Relaxed structures from a DFT study of gaseous In(NEtMe)3; name: tris(ethylmethylamido)indium

They can include metastable forms and fragments. An ion may have rearranged or come apart. Learned potentials proposed many of the starting structures.

The neutral form of In(NEtMe)3 (9 C, 24 H, 1 In and 3 N atoms, singlet), relaxed in ωB97X-D3(BJ):
37
pbc="F F F"
In 0.183 0.01 0.174
C 0.971 3.238 0.062
C 2.038 2.404 0.76
N 1.538 1.115 1.193
C 2.393 0.461 2.162
H 0.122 3.419 0.742
H 1.374 4.214 -0.252
H 0.582 2.732 -0.836
H 2.395 2.961 1.65
H 2.926 2.304 0.096
H 2.498 1.068 3.084
H 1.973 -0.515 2.454
H 3.419 0.278 1.778
C -0.635 -3.104 -0.389
C -1.252 -2.604 0.911
N -0.607 -1.401 1.39
C -0.972 -1.046 2.745
H -1.123 -4.029 -0.734
H -0.735 -2.362 -1.198
H 0.438 -3.313 -0.249
H -1.149 -3.394 1.682
H -2.349 -2.466 0.773
H -0.444 -0.133 3.062
H -2.06 -0.86 2.865
H -0.702 -1.851 3.458
C -2.583 -0.011 -1.56
C -1.364 -0.013 -2.473
N -0.167 0.405 -1.777
C 0.959 0.654 -2.653
H -3.492 -0.306 -2.106
H -2.745 0.994 -1.139
H -2.462 -0.717 -0.721
H -1.25 -1.017 -2.94
H -1.546 0.685 -3.316
H 1.831 1.006 -2.077
H 1.279 -0.246 -3.22
H 0.72 1.437 -3.4

The cation of In(NEtMe)3 (9 C, 24 H, 1 In and 3 N atoms, charge +1, doublet), relaxed in ωB97X-D3(BJ):
37
pbc="F F F"
In -0.044 -0.213 -0.058
C 0.376 2.996 0.534
C 1.662 2.355 1.029
N 1.641 0.917 0.917
C 2.759 0.201 1.472
H -0.49 2.631 1.112
H 0.416 4.086 0.665
H 0.208 2.786 -0.533
H 1.869 2.613 2.086
H 2.543 2.72 0.463
H 3.217 0.736 2.318
H 2.442 -0.808 1.779
H 3.529 0.089 0.683
C -0.952 -3.203 0.03
C -1.364 -2.492 1.31
N -0.585 -1.274 1.515
C -0.77 -0.643 2.813
H -1.516 -4.136 -0.108
H -1.151 -2.59 -0.869
H 0.121 -3.455 0.05
H -1.182 -3.16 2.171
H -2.452 -2.284 1.301
H -0.118 0.239 2.913
H -1.812 -0.315 2.989
H -0.5 -1.346 3.62
C -2.418 0.018 -2.039
C -1.11 0.089 -2.812
N 0.012 0.389 -1.93
C 1.265 0.686 -2.603
H -3.27 -0.172 -2.708
H -2.612 0.964 -1.508
H -2.42 -0.807 -1.302
H -0.946 -0.852 -3.373
H -1.178 0.894 -3.567
H 2.046 0.955 -1.873
H 1.644 -0.162 -3.203
H 1.141 1.548 -3.284

The anion of In(NEtMe)3 (9 C, 24 H, 1 In and 3 N atoms, charge -1, doublet), relaxed in ωB97X-D3(BJ):
37
pbc="F F F"
In -0.638 0.67 0.476
C 3.547 2 0.418
C 2.057 2.131 0.768
N 1.403 0.872 1.033
C 1.787 0.3 2.301
H 3.675 1.348 -0.462
H 3.993 2.986 0.191
H 4.12 1.558 1.249
H 1.548 2.63 -0.076
H 1.967 2.836 1.632
H 1.719 1.027 3.148
H 1.126 -0.547 2.545
H 2.831 -0.086 2.308
C 0.403 -2.484 0.045
C -1.003 -2.422 0.636
N -1.265 -1.186 1.335
C -2.567 -1.212 1.944
H 0.588 -3.467 -0.421
H 0.529 -1.709 -0.726
H 1.161 -2.317 0.826
H -1.134 -3.279 1.341
H -1.741 -2.612 -0.183
H -2.77 -0.264 2.471
H -3.406 -1.366 1.219
H -2.659 -2.034 2.692
C -2.974 -0.019 -1.803
C -1.749 0.637 -2.433
N -0.558 0.428 -1.652
C 0.608 0.948 -2.318
H -3.864 0.093 -2.446
H -3.205 0.433 -0.824
H -2.791 -1.092 -1.635
H -1.606 0.211 -3.454
H -1.97 1.722 -2.603
H 1.509 0.748 -1.717
H 0.756 0.466 -3.313
H 0.573 2.049 -2.514
